Relaxed surfaces of Be8ZrSn7As12P4 (P1)

Miller indices refer to the conventional cell with roughly a = 7.8 Å, b = 12.5 Å, c = 7.8 Å, alpha = 71.7°, beta = 90.0°, gamma = 71.7°. A slab's termination, or an adsorbate's site, needn't be the most stable one. Unless it was free, the lattice is the bulk crystal's, which may come from another functional.

A (2-10) slab (48 As, 32 Be, 16 P, 28 Sn and 4 Zr atoms), relaxed in r2SCAN with the first 64 atoms held:
128
Lattice="7.8796 0 0 -0.0809 27.33 0 0 0 25.7018" pbc="T T F"
As 3.137 2.719 10.742
As 0.733 6.135 10.722
As 3.074 16.356 10.748
As 0.699 19.795 10.736
As 3.07 23.216 10.739
As 0.682 26.624 10.733
As 3.127 9.55 10.76
As 0.712 12.978 10.755
P 6.683 2.939 11.066
As 5.109 6.369 11.084
P 6.664 9.766 11.06
As 5.092 13.203 11.086
P 6.618 16.644 11.054
As 5.054 20.051 11.085
P 6.625 23.44 11.072
As 5.071 26.853 11.07
Sn 0.929 1.704 11.715
Be 4.97 1.719 11.707
Be 6.866 5.038 11.682
Sn 2.913 5.127 11.749
Sn 0.911 8.538 11.714
Be 4.953 8.555 11.706
Be 6.834 11.854 11.681
Zr 0.846 15.397 11.708
Be 4.929 15.399 11.694
Be 6.798 18.732 11.687
Sn 0.869 22.202 11.716
Be 4.899 22.237 11.695
Be 6.813 25.533 11.716
Sn 2.87 25.624 11.744
Sn 2.896 11.964 11.758
Sn 2.876 18.77 11.752
As 4.635 22.056 13.944
As 4.695 1.569 13.977
As 7.057 4.947 13.97
As 4.682 8.386 13.958
As 7.053 11.808 13.961
As 4.665 15.215 13.955
As 7.039 18.641 13.964
As 7.029 25.471 13.982
As 1.196 1.794 14.308
P 2.721 5.235 14.276
As 1.157 8.642 14.307
P 2.729 12.032 14.294
As 1.174 15.444 14.292
P 2.705 18.86 14.288
As 1.132 22.291 14.306
P 2.686 25.687 14.282
Be 2.937 0.445 14.903
Be 1.032 3.991 14.916
Zr 4.829 3.989 14.93
Be 2.901 7.323 14.909
Be 1.003 10.828 14.917
Sn 4.852 10.793 14.938
Be 2.916 14.124 14.938
Be 0.992 17.64 14.929
Sn 4.831 17.625 14.937
Be 2.888 20.959 14.904
Be 0.976 24.476 14.928
Sn 4.813 24.459 14.936
Sn 6.879 0.555 14.98
Sn 6.859 7.361 14.974
Sn 6.853 14.216 14.966
Sn 6.815 21.048 14.971
As 6.872 1.21 7.26
As 7 7.999 7.34
As 6.924 14.87 7.344
As 4.657 25.092 7.336
As 4.568 4.511 7.42
As 4.651 11.412 7.352
As 4.61 18.266 7.359
As 7.003 21.698 7.382
Be 0.919 0.416 7.818
P 2.73 1.413 7.938
Be 2.881 24.253 8.275
Zr 4.804 0.111 8.443
As 1.107 4.969 8.449
Be 0.917 7.202 8.383
Be 2.94 10.513 8.415
Be 0.807 14.078 8.446
As 1.065 18.667 8.429
Be 0.894 20.908 8.446
As 0.983 25.583 8.45
Sn 6.724 3.46 8.515
Sn 4.9 6.849 8.5
P 2.772 8.397 8.523
Sn 6.719 10.274 8.545
As 1.048 11.85 8.485
Sn 4.845 13.73 8.516
P 2.659 15.225 8.547
Sn 6.691 17.166 8.536
Be 2.928 17.345 8.469
Sn 4.884 20.594 8.505
Sn 6.69 23.999 8.548
Be 2.916 3.457 8.583
P 2.734 22.138 8.557
As 3.031 0.273 17.144
As 0.826 3.793 17.143
As 3.08 20.82 17.148
As 3.01 7.2 17.174
As 0.829 10.652 17.153
As 2.975 14.075 17.226
As 0.746 17.543 17.191
As 0.787 24.277 17.16
P 6.758 0.527 17.508
As 5.122 4.027 17.539
P 6.735 7.439 17.489
As 5.024 10.882 17.545
P 6.742 14.251 17.494
Be 6.869 2.67 17.565
Be 4.958 6.264 17.567
Be 6.839 9.578 17.554
Be 4.929 13.124 17.598
Be 6.784 16.358 17.567
As 5.003 17.649 17.556
Be 5.022 19.842 17.589
P 6.774 21.065 17.563
Be 6.806 23.233 17.59
As 4.946 24.431 17.579
Be 4.891 26.694 17.596
Sn 2.933 2.662 18.317
Zr 1.039 19.804 18.261
Sn 0.925 6.112 18.546
Sn 2.871 9.518 18.478
Sn 0.912 12.929 18.585
Sn 2.84 16.386 18.59
Sn 2.738 23.154 18.604
Sn 0.876 26.59 18.572

A (2-10) slab (48 As, 32 Be, 16 P, 28 Sn and 4 Zr atoms), relaxed in r2SCAN with the first 40 atoms held:
128
Lattice="7.8796 0 0 -0.0809 27.33 0 0 0 27.8844" pbc="T T F"
As 7.052 0.434 12.939
As 4.676 3.874 12.927
As 7.048 7.295 12.93
As 4.659 10.703 12.924
As 7.034 14.128 12.934
As 4.629 17.543 12.914
As 4.608 24.387 12.947
As 7.024 20.959 12.952
P 2.715 0.723 13.245
As 1.151 4.129 13.276
P 2.723 7.519 13.264
As 1.169 10.932 13.262
P 2.7 14.348 13.257
As 1.126 17.778 13.276
P 2.681 21.175 13.252
As 1.109 24.612 13.277
Be 2.896 2.811 13.879
Sn 6.853 2.849 13.944
Be 0.997 6.316 13.886
Sn 4.846 6.281 13.907
Be 2.911 9.611 13.907
Sn 6.848 9.703 13.936
Be 0.987 13.128 13.898
Sn 4.825 13.112 13.906
Be 2.883 16.447 13.874
Sn 6.809 16.536 13.94
Sn 4.808 19.947 13.905
Be 0.97 19.964 13.898
Be 2.851 23.263 13.873
Sn 6.793 23.373 13.949
Be 0.946 26.808 13.886
Zr 4.743 26.806 13.9
As 0.733 6.135 16.136
As 0.699 19.795 16.149
As 0.682 26.624 16.146
As 3.137 2.719 16.156
As 3.127 9.55 16.174
As 0.712 12.978 16.169
As 3.074 16.356 16.161
As 3.07 23.216 16.152
Sn 5.144 20.341 8.061
Sn 5.065 24.879 8.151
As 0.736 8.95 9.537
As 2.911 12.396 9.474
As 0.618 15.605 9.533
As 0.663 2.046 9.567
As 3.106 5.567 9.62
As 0.637 22.408 9.56
As 3.042 19.142 9.651
As 5.026 22.578 9.871
As 3.07 25.908 9.865
Be 4.853 11.62 9.974
P 6.539 26.128 10.037
P 6.643 12.627 10.08
P 6.595 19.374 10.068
Be 4.863 18.258 10.51
As 5.123 2.494 10.577
Be 6.865 8.132 10.571
Zr 0.813 11.317 10.594
As 5 16.081 10.616
Sn 0.796 17.936 10.57
Sn 0.753 24.758 10.63
Be 6.883 0.944 10.727
Sn 2.841 1.083 10.696
Sn 0.943 4.448 10.668
Be 4.888 4.744 10.675
P 6.692 6.007 10.718
Sn 2.803 7.911 10.728
As 4.981 9.502 10.676
Sn 2.756 14.656 10.7
Be 6.807 14.658 10.748
Be 6.849 21.405 10.74
Sn 2.773 21.481 10.711
Be 4.904 25.037 10.897
P 6.667 2.95 16.53
As 5.151 6.414 16.546
P 6.646 9.741 16.534
As 5.122 13.197 16.49
P 6.654 16.696 16.454
As 5.059 20.029 16.505
P 6.643 23.481 16.5
As 5.122 26.888 16.501
Sn 2.916 25.628 17.037
Sn 0.938 1.696 17.13
Be 4.925 1.729 17.09
Be 6.865 5.026 17.14
Sn 2.955 5.143 17.067
Be 6.861 11.851 17.083
Be 4.981 15.461 17.073
Be 4.934 22.244 17.075
Sn 0.927 8.552 17.151
Be 4.871 8.618 17.187
Sn 2.921 11.984 17.182
Zr 0.823 15.393 17.196
Sn 2.878 18.753 17.189
Be 6.813 18.753 17.158
Sn 0.85 22.18 17.16
Be 6.84 25.532 17.233
As 7.003 11.686 19.338
As 4.844 15.294 19.305
As 4.338 1.704 19.373
As 4.252 8.691 19.404
As 6.942 18.655 19.409
As 4.85 21.823 19.386
As 6.902 4.634 19.45
P 2.808 25.406 19.618
As 7.126 25.821 19.56
As 1.705 1.79 19.729
P 2.752 5.142 19.65
As 1.685 8.849 19.67
P 2.898 12.173 19.725
P 2.81 18.834 19.717
Be 1.06 3.91 19.78
Be 1.159 11.016 19.8
Be 2.981 14.281 19.753
As 1.165 15.503 19.795
Be 0.996 17.717 19.803
Be 2.847 20.956 19.78
As 1.038 22.201 19.78
Sn 5.115 24.309 19.773
Be 0.92 24.375 19.766
Be 3.012 0.086 19.876
Be 2.953 7.144 19.986
Zr 4.795 3.933 20.534
Sn 6.87 14.094 20.575
Sn 4.903 17.54 20.788
Sn 4.907 10.886 20.89
Sn 6.882 20.828 20.93

A (2-10) slab (48 As, 32 Be, 16 P, 28 Sn and 4 Zr atoms), relaxed in r2SCAN with the first 40 atoms held:
128
Lattice="7.8796 0 0 -0.0809 27.33 0 0 0 27.8844" pbc="T T F"
As 7.052 0.434 12.939
As 4.676 3.874 12.927
As 7.048 7.295 12.93
As 4.659 10.703 12.924
As 7.034 14.128 12.934
As 4.629 17.543 12.914
As 4.608 24.387 12.947
As 7.024 20.959 12.952
P 2.715 0.723 13.245
As 1.151 4.129 13.276
P 2.723 7.519 13.264
As 1.169 10.932 13.262
P 2.7 14.348 13.257
As 1.126 17.778 13.276
P 2.681 21.175 13.252
As 1.109 24.612 13.277
Be 2.896 2.811 13.879
Sn 6.853 2.849 13.944
Be 0.997 6.316 13.886
Sn 4.846 6.281 13.907
Be 2.911 9.611 13.907
Sn 6.848 9.703 13.936
Be 0.987 13.128 13.898
Sn 4.825 13.112 13.906
Be 2.883 16.447 13.874
Sn 6.809 16.536 13.94
Sn 4.808 19.947 13.905
Be 0.97 19.964 13.898
Be 2.851 23.263 13.873
Sn 6.793 23.373 13.949
Be 0.946 26.808 13.886
Zr 4.743 26.806 13.9
As 0.733 6.135 16.136
As 0.699 19.795 16.149
As 0.682 26.624 16.146
As 3.137 2.719 16.156
As 3.127 9.55 16.174
As 0.712 12.978 16.169
As 3.074 16.356 16.161
As 3.07 23.216 16.152
Sn 5.154 20.32 8.075
Sn 5.072 24.861 8.148
As 2.916 12.37 9.478
As 0.629 15.592 9.533
As 0.682 2.019 9.565
As 3.131 5.524 9.633
As 0.744 8.92 9.556
As 0.643 22.388 9.559
As 3.055 19.122 9.668
As 5.036 22.56 9.87
As 3.077 25.887 9.86
Be 4.857 11.594 9.989
P 6.551 26.098 10.03
P 6.645 12.613 10.097
P 6.602 19.35 10.078
As 5.152 2.413 10.48
Be 4.872 18.232 10.534
Be 6.873 8.093 10.594
Zr 0.819 11.29 10.599
As 5.006 16.051 10.597
Sn 0.806 17.923 10.572
Sn 0.765 24.738 10.627
Be 6.888 0.911 10.699
Sn 2.866 1.066 10.687
Sn 0.946 4.424 10.662
Be 4.905 4.667 10.712
P 6.684 5.965 10.699
Sn 2.819 7.874 10.729
As 4.99 9.475 10.678
Sn 2.762 14.633 10.701
Be 6.812 14.646 10.739
Be 6.857 21.386 10.736
Sn 2.778 21.469 10.711
Be 4.911 25.022 10.895
P 6.665 2.948 16.529
As 5.157 6.424 16.545
P 6.644 9.743 16.531
As 5.126 13.198 16.492
P 6.656 16.693 16.454
As 5.063 20.031 16.504
P 6.64 23.478 16.499
As 5.127 26.887 16.502
Sn 2.918 25.632 17.035
Sn 0.937 1.698 17.13
Be 4.924 1.728 17.094
Be 6.863 5.026 17.141
Sn 2.962 5.148 17.063
Sn 0.925 8.552 17.149
Be 6.862 11.849 17.092
Be 4.981 15.459 17.067
Be 4.933 22.243 17.076
Be 4.873 8.617 17.192
Sn 2.923 11.982 17.184
Zr 0.826 15.39 17.196
Be 6.814 18.75 17.151
Sn 2.881 18.754 17.182
Sn 0.85 22.182 17.157
Be 6.841 25.53 17.233
As 7.003 11.697 19.349
As 4.847 15.293 19.307
As 4.338 1.711 19.376
As 4.25 8.699 19.407
As 6.949 18.663 19.405
As 4.85 21.832 19.387
As 6.906 4.637 19.45
P 2.808 25.413 19.619
As 7.131 25.824 19.56
As 1.699 1.794 19.728
P 2.76 5.145 19.65
As 1.683 8.852 19.67
P 2.898 12.174 19.726
P 2.81 18.839 19.711
Be 1.065 3.916 19.778
Be 1.158 11.019 19.804
Be 2.983 14.28 19.753
As 1.17 15.506 19.794
Be 1 17.718 19.801
Be 2.85 20.962 19.779
As 1.04 22.204 19.776
Sn 5.115 24.32 19.773
Be 0.922 24.377 19.767
Be 3.013 0.094 19.876
Be 2.955 7.147 19.987
Zr 4.802 3.938 20.54
Sn 6.875 14.102 20.583
Sn 4.903 17.546 20.765
Sn 4.906 10.889 20.895
Sn 6.883 20.837 20.925

A (032) slab (48 As, 32 Be, 16 P, 28 Sn and 4 Zr atoms), relaxed in r2SCAN with the first 64 atoms held:
128
Lattice="7.8668 0 0 0.0686 27.4307 0 0 0 25.7064" pbc="T T F"
P 5.135 1.617 10.737
As 2.776 5.013 10.722
P 5.173 8.426 10.74
As 2.827 11.879 10.715
P 5.184 15.333 10.739
As 2.819 18.741 10.721
P 5.194 22.188 10.737
As 2.832 25.602 10.723
As 0.858 22.42 11.029
As 0.815 1.833 11.058
As 7.151 5.258 11.064
As 0.835 8.696 11.062
As 7.139 12.151 11.086
As 0.866 15.569 11.064
As 7.175 18.993 11.069
As 7.195 25.853 11.072
Sn 3.02 0.578 11.7
Be 6.841 0.609 11.657
Sn 4.967 3.973 11.675
Sn 3.041 7.427 11.684
Be 6.889 7.43 11.664
Zr 4.995 10.784 11.654
Sn 3.068 14.288 11.686
Be 6.911 14.343 11.668
Sn 5.002 17.689 11.673
Sn 3.066 21.161 11.675
Be 6.903 21.178 11.675
Sn 5.018 24.546 11.672
Be 1.038 3.992 11.77
Be 1.053 10.875 11.765
Be 1.072 17.732 11.77
Be 1.086 24.574 11.776
As 6.729 0.44 13.931
As 6.721 7.303 13.936
As 6.734 14.163 13.938
As 6.747 21.005 13.937
P 1.219 3.894 13.955
P 1.229 10.749 13.952
P 1.239 17.609 13.953
P 1.276 24.418 13.955
As 4.76 10.982 14.244
As 3.174 0.713 14.301
As 4.768 4.131 14.279
As 3.21 7.555 14.285
As 3.23 14.414 14.287
As 4.786 17.825 14.273
As 3.255 21.251 14.28
As 4.806 24.688 14.278
Sn 6.97 2.849 14.902
Be 2.946 2.904 14.884
Sn 1.037 6.25 14.888
Be 2.938 9.74 14.89
Sn 6.967 9.722 14.89
Sn 1.053 13.107 14.887
Be 2.945 16.601 14.873
Sn 6.991 16.57 14.916
Sn 1.071 19.965 14.891
Be 2.993 23.422 14.88
Sn 7.011 23.419 14.899
Zr 1.099 26.776 14.869
Be 4.973 6.294 14.985
Be 4.988 13.135 14.991
Be 5.009 19.984 14.986
Be 5.023 26.867 14.98
As 6.85 3.564 7.212
As 6.849 17.227 7.213
As 6.849 10.4 7.33
P 1.255 0.067 7.429
P 1.249 6.992 7.418
P 1.087 20.708 7.405
As 6.748 23.962 7.421
P 1.29 13.826 7.459
As 4.821 20.94 7.575
Be 2.944 19.857 7.781
Be 5.088 2.758 8.239
Be 5.066 16.499 8.233
As 3.139 3.929 8.383
Be 2.923 6.143 8.358
As 3.126 17.732 8.436
Sn 6.901 19.558 8.376
Zr 1.072 22.95 8.441
As 3.32 24.523 8.447
Be 3.048 26.724 8.376
As 4.914 0.585 8.53
Sn 0.951 2.321 8.47
Sn 7.116 5.814 8.483
As 4.89 7.376 8.511
Sn 1.033 9.241 8.506
As 3.305 10.806 8.49
Sn 7.137 12.712 8.51
Be 2.957 13.036 8.462
As 4.897 14.314 8.544
Sn 0.971 16.104 8.484
Sn 7.175 26.293 8.474
Be 5.223 9.57 8.599
Be 5.091 22.924 8.658
As 2.909 2.704 17.12
P 5.064 6.137 17.117
P 5.211 13.022 17.11
As 2.869 16.353 17.12
P 5.12 19.81 17.116
As 2.956 23.195 17.111
P 5.115 26.688 17.121
As 2.983 9.605 17.191
Be 1.013 1.702 17.522
As 7.058 2.954 17.515
Be 6.9 5.192 17.522
As 0.944 6.362 17.494
As 7.055 9.748 17.517
Be 6.988 11.934 17.548
As 0.939 13.165 17.512
As 0.969 19.965 17.53
As 7.09 23.441 17.528
Be 6.918 25.685 17.528
As 0.898 26.913 17.463
Be 1.069 8.594 17.566
Be 0.945 15.36 17.581
As 6.957 16.576 17.627
Be 6.918 18.851 17.576
Be 1.065 22.224 17.569
Zr 4.781 15.124 18.251
Sn 4.934 1.507 18.433
Sn 3.104 25.569 18.375
Sn 3.12 5.008 18.499
Sn 4.961 8.317 18.539
Sn 3.164 11.96 18.502
Sn 3.226 18.731 18.533
Sn 4.961 22.048 18.499

A (230) slab (48 As, 32 Be, 16 P, 28 Sn and 4 Zr atoms), relaxed in r2SCAN with the first 64 atoms held:
128
Lattice="7.8796 0 0 -0.1032 27.3959 0 0 0 25.7239" pbc="T T F"
Be 6.855 6.238 10.73
Be 6.817 13.082 10.714
Be 6.785 26.752 10.738
Be 1.021 2.84 10.84
Zr 4.818 2.826 10.843
Sn 2.901 6.205 10.836
Be 0.986 9.69 10.845
Sn 4.835 9.659 10.819
Sn 2.88 13.047 10.844
Be 0.97 16.521 10.83
Sn 4.809 16.508 10.818
Sn 2.853 19.892 10.817
Be 6.776 19.94 10.759
Be 0.948 23.372 10.833
Sn 4.785 23.359 10.82
Sn 2.842 26.756 10.835
As 0.757 0.651 11.432
As 7.046 4.054 11.419
As 0.721 7.512 11.436
As 7.036 10.921 11.443
As 7.017 17.767 11.444
As 0.676 21.196 11.437
As 7.001 24.599 11.448
As 0.695 14.334 11.458
As 5.146 0.411 11.762
P 2.71 3.864 11.794
As 5.098 7.251 11.78
P 2.712 10.684 11.766
As 5.075 14.099 11.782
P 2.683 17.537 11.76
As 5.031 20.954 11.795
P 2.658 24.389 11.753
Be 2.866 17.668 13.944
Be 2.828 24.513 13.929
Sn 0.923 0.543 14.032
Be 4.964 0.556 14.044
Sn 6.847 3.927 14.031
Be 2.89 3.975 13.973
Sn 0.9 7.394 14.034
Be 4.942 7.407 14.047
Be 2.899 10.787 13.953
Sn 6.837 10.791 14.049
Sn 0.847 21.089 14.033
Zr 0.83 14.257 14.057
Be 4.912 14.271 14.054
Sn 6.792 17.636 14.051
Be 4.877 21.121 14.06
Sn 6.771 24.478 14.058
As 4.648 12.082 14.647
As 3.058 15.485 14.633
As 3.132 1.802 14.658
As 4.671 5.231 14.651
As 3.116 8.634 14.663
As 4.612 18.943 14.651
As 3.048 22.352 14.657
As 4.586 25.764 14.672
P 6.677 1.572 14.975
As 1.146 4.989 15.01
P 6.653 8.424 14.968
As 1.158 11.842 14.976
P 6.601 15.295 15.008
As 1.109 18.682 14.994
P 6.603 22.114 14.981
As 1.087 25.53 14.996
Sn 6.887 8.32 7.246
Sn 0.82 11.787 7.185
Sn 6.855 15.156 7.209
Sn 6.948 21.995 7.205
Sn 0.776 25.507 7.194
Sn 0.855 4.964 7.273
Sn 6.902 1.426 7.361
Zr 0.654 18.721 7.504
As 2.929 19.949 8.138
Be 2.882 22.203 8.128
Be 2.965 1.617 8.168
As 4.77 2.877 8.229
Be 4.941 5.112 8.208
As 3.053 6.299 8.228
Be 2.913 8.528 8.18
As 4.761 9.752 8.206
Be 4.907 11.983 8.177
As 2.986 13.12 8.222
Be 2.913 15.314 8.153
As 4.727 16.536 8.191
Be 4.795 18.724 8.174
As 4.753 23.35 8.162
Be 4.878 25.61 8.17
As 2.979 26.773 8.212
As 1.053 16.448 8.531
As 1.08 2.622 8.598
P 6.757 6.1 8.588
As 1.011 9.512 8.601
P 6.75 12.942 8.56
P 6.606 19.742 8.633
As 1.012 23.192 8.594
P 6.698 26.545 8.615
Be 6.844 2.31 17.043
Be 6.727 16.32 17.135
Sn 4.784 5.699 17.235
As 6.972 7.359 17.187
Sn 3.032 9.12 17.24
Sn 4.801 12.612 17.222
As 7.088 14.112 17.183
Sn 2.996 16.045 17.213
Sn 4.698 19.505 17.23
As 6.912 21.14 17.181
Sn 2.947 22.899 17.246
Sn 3.067 2.336 17.27
As 0.783 3.838 17.285
Be 1.058 6.064 17.343
As 0.852 10.763 17.267
Be 1.176 12.958 17.342
As 0.746 17.586 17.291
Be 0.982 19.819 17.317
As 0.803 24.556 17.314
Zr 4.82 26.357 17.326
Be 6.781 9.542 17.399
Be 6.732 23.335 17.556
As 7.067 0.253 17.937
Be 1.018 26.698 17.994
As 5.249 3.379 18.317
P 2.759 6.866 18.304
P 2.835 13.794 18.326
P 2.666 20.616 18.279
P 2.958 0.124 18.413
As 5.076 17.177 18.356
As 5.037 10.342 18.464
As 4.918 24.048 18.517

A (01-2) slab (48 As, 32 Be, 16 P, 28 Sn and 4 Zr atoms), relaxed in r2SCAN with the first 64 atoms held:
128
Lattice="7.8668 0 0 0.0462 27.3247 0 0 0 25.779" pbc="T T F"
Zr 4.989 14.272 10.728
Be 1.023 0.52 10.839
Sn 4.955 0.608 10.778
Sn 6.97 4.02 10.81
Be 1.038 7.353 10.829
Sn 4.967 7.436 10.779
Be 2.933 10.873 10.836
Sn 6.962 10.867 10.82
Be 2.934 17.721 10.834
Sn 6.979 17.671 10.819
Sn 4.991 21.101 10.779
Be 2.976 24.534 10.802
Sn 6.995 24.515 10.805
Be 2.946 4.055 10.855
Be 1.047 14.198 10.851
Be 1.06 21.024 10.852
As 2.776 8.684 11.437
As 2.821 15.524 11.442
As 2.808 22.352 11.448
P 1.259 25.74 11.428
As 2.769 1.858 11.452
P 1.219 5.263 11.474
P 1.223 12.096 11.471
P 1.227 18.928 11.472
As 7.132 1.614 11.805
As 4.768 5.038 11.806
As 7.151 8.445 11.783
As 4.754 11.9 11.788
As 7.133 15.268 11.823
As 4.774 18.699 11.784
As 7.164 22.109 11.803
As 4.789 25.528 11.791
Sn 3.026 1.75 14.047
Sn 1.037 5.18 14.007
Sn 3.041 8.593 14.033
Be 6.889 8.613 14.03
Sn 1.048 12.011 14.006
Sn 3.062 15.423 14.037
Sn 1.06 18.839 14.007
Sn 3.054 22.27 14.048
Zr 1.082 25.675 13.956
Be 6.847 1.8 14.062
Be 4.973 5.103 14.08
Be 4.982 11.923 14.067
Be 6.906 15.458 14.083
Be 4.997 18.757 14.057
Be 6.892 22.276 14.064
Be 5.007 25.602 14.079
P 5.14 3.007 14.7
As 6.721 6.431 14.676
P 5.173 9.819 14.655
As 6.728 13.261 14.679
P 5.179 16.667 14.701
As 6.735 20.088 14.664
P 5.182 23.5 14.698
As 6.781 26.928 14.67
As 0.821 2.778 15.012
As 3.21 6.188 15.031
As 0.835 9.606 15.019
As 3.224 13.017 15.033
As 0.861 16.441 15.034
As 3.243 19.848 15.011
As 0.847 23.303 15.015
As 3.226 26.671 15.051
Sn 1.094 9.591 7.124
Sn 1.093 23.18 7.145
Sn 2.915 6.2 7.188
Sn 1.094 16.342 7.217
Sn 3.01 26.738 7.207
Sn 3.073 12.964 7.308
Sn 3.028 19.778 7.294
Zr 1.207 2.692 7.426
As 6.884 4.046 8.105
Be 6.892 6.328 8.132
P 5.062 0.629 8.242
Be 5.063 2.74 8.166
P 5.062 7.411 8.241
Be 4.973 9.576 8.199
As 6.802 10.846 8.206
Be 6.919 13.078 8.168
P 5.192 14.305 8.222
Be 5.034 16.435 8.209
As 6.831 17.743 8.214
Be 6.893 19.983 8.193
Be 4.984 23.309 8.165
As 6.831 24.543 8.182
Be 6.831 26.743 8.155
P 5.097 21.158 8.266
As 3.087 24.378 8.525
As 0.803 0.511 8.594
As 3.153 3.801 8.605
As 0.915 7.314 8.574
As 3.098 10.615 8.624
As 0.964 14.046 8.621
As 3.13 17.442 8.625
As 0.963 20.93 8.611
Zr 5.028 10.491 17.121
Be 1.009 3.45 17.166
P 1.148 8.559 17.219
P 1.128 15.432 17.239
Sn 5.083 17.259 17.212
Sn 6.862 20.698 17.233
P 1.144 22.264 17.163
Sn 5.076 24.105 17.202
Sn 5.079 3.542 17.254
As 2.813 5.052 17.296
Sn 6.935 6.921 17.257
Sn 6.862 13.83 17.276
As 2.863 18.823 17.318
As 2.865 25.668 17.29
Sn 7.02 0.215 17.399
Be 2.997 7.306 17.373
As 2.795 12.009 17.376
Be 2.956 14.224 17.373
Be 0.967 17.533 17.447
Be 3.002 21.053 17.377
Be 0.955 24.373 17.427
Be 0.946 10.672 17.514
Be 2.959 0.506 17.886
P 1.174 1.514 18.121
As 4.828 8.193 18.237
As 7.247 4.567 18.351
As 4.759 14.996 18.411
As 4.781 21.828 18.404
As 4.906 1.305 18.549
As 7.063 11.533 18.46
As 7.105 18.418 18.46
As 7.079 25.171 18.483

A (210) slab (36 As, 24 Be, 12 P, 21 Sn and 3 Zr atoms), relaxed in r2SCAN with the first 32 atoms held:
96
Lattice="7.8796 0 0 -0.0921 22.3871 0 0 0 25.2694" pbc="T T F"
As 3.132 0.008 11.446
As 7.042 5.607 11.442
As 3.063 11.175 11.433
As 7.013 16.787 11.459
Sn 4.841 4.215 11.657
Be 0.991 4.256 11.66
Zr 0.835 9.839 11.667
Be 4.918 9.848 11.657
Be 0.959 15.429 11.66
Sn 4.796 15.411 11.656
Sn 0.831 21.005 11.656
Be 4.872 21.022 11.658
P 6.677 0.002 11.836
P 2.718 5.598 11.844
P 6.606 11.235 11.85
P 2.67 16.791 11.829
As 0.727 2.812 13.395
As 4.653 8.397 13.399
As 0.688 13.995 13.404
As 4.597 19.593 13.429
Be 6.86 1.363 13.549
Be 2.839 18.141 13.539
Be 2.905 6.938 13.574
Sn 2.864 12.571 13.645
Be 6.787 12.577 13.57
Sn 2.907 1.397 13.655
Sn 6.842 6.997 13.651
Sn 6.782 18.186 13.665
As 5.104 2.796 13.826
As 1.163 8.389 13.807
As 5.042 14.002 13.836
As 1.098 19.586 13.828
As 7.012 11.319 7.436
As 3.065 5.708 7.465
As 3.107 17.015 7.454
Zr 4.695 20.747 7.539
As 6.862 22.153 7.573
P 6.601 5.745 7.693
P 2.67 11.375 7.68
P 6.573 17.058 7.699
P 2.848 22.229 7.972
Sn 0.815 4.568 8.126
Sn 4.761 10.192 8.102
Sn 0.818 15.89 8.065
Be 4.905 4.582 8.183
Be 0.972 10.2 8.177
Be 4.912 15.843 8.164
Be 0.97 21.293 8.168
As 4.634 2.79 9.441
As 4.63 14.04 9.424
Be 6.84 6.915 9.532
As 0.691 8.421 9.471
Be 2.91 12.547 9.525
As 0.672 19.552 9.488
Be 2.92 1.321 9.582
Be 6.779 18.14 9.628
Sn 6.778 1.319 9.66
Sn 2.876 7.015 9.728
Sn 6.815 12.628 9.702
As 1.157 14.008 9.841
Sn 2.909 18.259 9.78
As 1.121 2.7 9.873
As 5.102 8.355 9.887
As 5.098 19.661 9.863
As 7.017 22.304 15.34
As 3.14 5.539 15.378
As 7.055 11.135 15.368
As 3.067 16.723 15.353
Sn 0.904 4.215 15.617
Sn 4.822 9.81 15.615
Sn 0.85 15.393 15.625
Be 4.965 4.19 15.662
Be 0.997 9.757 15.692
Be 4.887 15.372 15.68
Be 0.974 20.981 15.667
Zr 4.77 21.026 15.653
P 2.733 0.026 15.792
P 6.654 5.603 15.775
P 2.682 11.176 15.772
P 6.593 16.759 15.767
Be 2.866 1.745 17.042
Be 6.821 7.306 17.05
Be 2.853 12.882 17.039
Be 6.774 18.474 17.01
Sn 6.753 1.748 17.139
Sn 2.736 18.571 17.126
Sn 2.8 7.366 17.18
Sn 6.717 12.946 17.182
As 4.614 2.99 17.624
As 4.563 14.161 17.644
As 0.581 19.772 17.615
As 0.651 8.579 17.677
As 5.048 8.461 17.849
As 4.991 19.591 17.809
As 1.095 2.875 17.867
As 1.085 14.037 17.854

A (100) slab (24 As, 16 Be, 8 P, 14 Sn and 2 Zr atoms), relaxed in r2SCAN with the first 27 atoms held:
64
Lattice="7.8796 0 0 3.8966 11.855 0 0 0 29.6052" pbc="T T F"
Be 8.877 5.64 11.848
Sn 4.846 5.6 11.858
As 4.659 10.123 12.114
As 9.048 10.251 12.501
Be 2.911 8.805 12.763
Sn 6.848 8.886 12.816
As 3.137 1.562 13.054
P 6.683 1.685 13.425
Sn 0.929 0.32 13.714
Be 4.97 0.337 13.71
As 8.612 4.854 13.963
As 5.109 4.981 14.375
Be 6.866 3.538 14.589
Sn 2.913 3.605 14.677
As 3.127 8.13 14.928
P 6.664 8.257 15.276
Be 4.953 6.916 15.568
Sn 8.791 6.897 15.571
As 8.591 11.431 15.855
As 5.092 11.558 16.234
Be 6.834 10.097 16.441
Sn 10.776 10.182 16.544
As 7.057 2.828 16.766
P 2.721 3.022 17.138
Zr 4.829 1.645 17.429
Be 1.032 1.651 17.417
As 4.682 6.142 17.689
P 6.801 5.423 7.416
As 3.298 5.542 7.369
Be 7.248 7.342 8.13
As 8.912 8.784 8.175
Sn 8.929 4.71 8.347
Be 5.084 4.682 8.428
Sn 3.132 7.535 9.097
As 5.67 8.542 9.236
As 7.274 0.08 9.335
P 2.977 0.355 9.938
Zr 8.894 10.775 9.875
Be 5.25 10.872 10.078
As 4.769 3.495 10.265
As 9.039 3.661 10.707
Sn 6.917 2.117 10.911
Be 2.958 2.267 10.859
As 6.83 7.046 10.974
P 2.709 6.949 11.569
As 9.053 6.312 18.095
Be 2.892 4.851 18.318
Sn 6.883 4.891 18.373
As 7.087 9.428 18.601
P 10.592 9.548 19
Sn 4.88 8.217 19.285
Be 8.861 8.214 19.356
As 0.789 0.955 19.594
Be 10.779 11.556 19.693
As 5.119 1.01 20.001
Sn 6.807 11.417 20.299
As 2.97 4.048 20.502
Be 4.976 3.159 20.641
P 6.736 4.297 20.827
Be 6.807 6.337 21.435
Sn 2.831 6.408 21.514
Sn 8.719 2.75 21.628
As 8.55 7.718 21.604
As 5.057 7.701 21.844
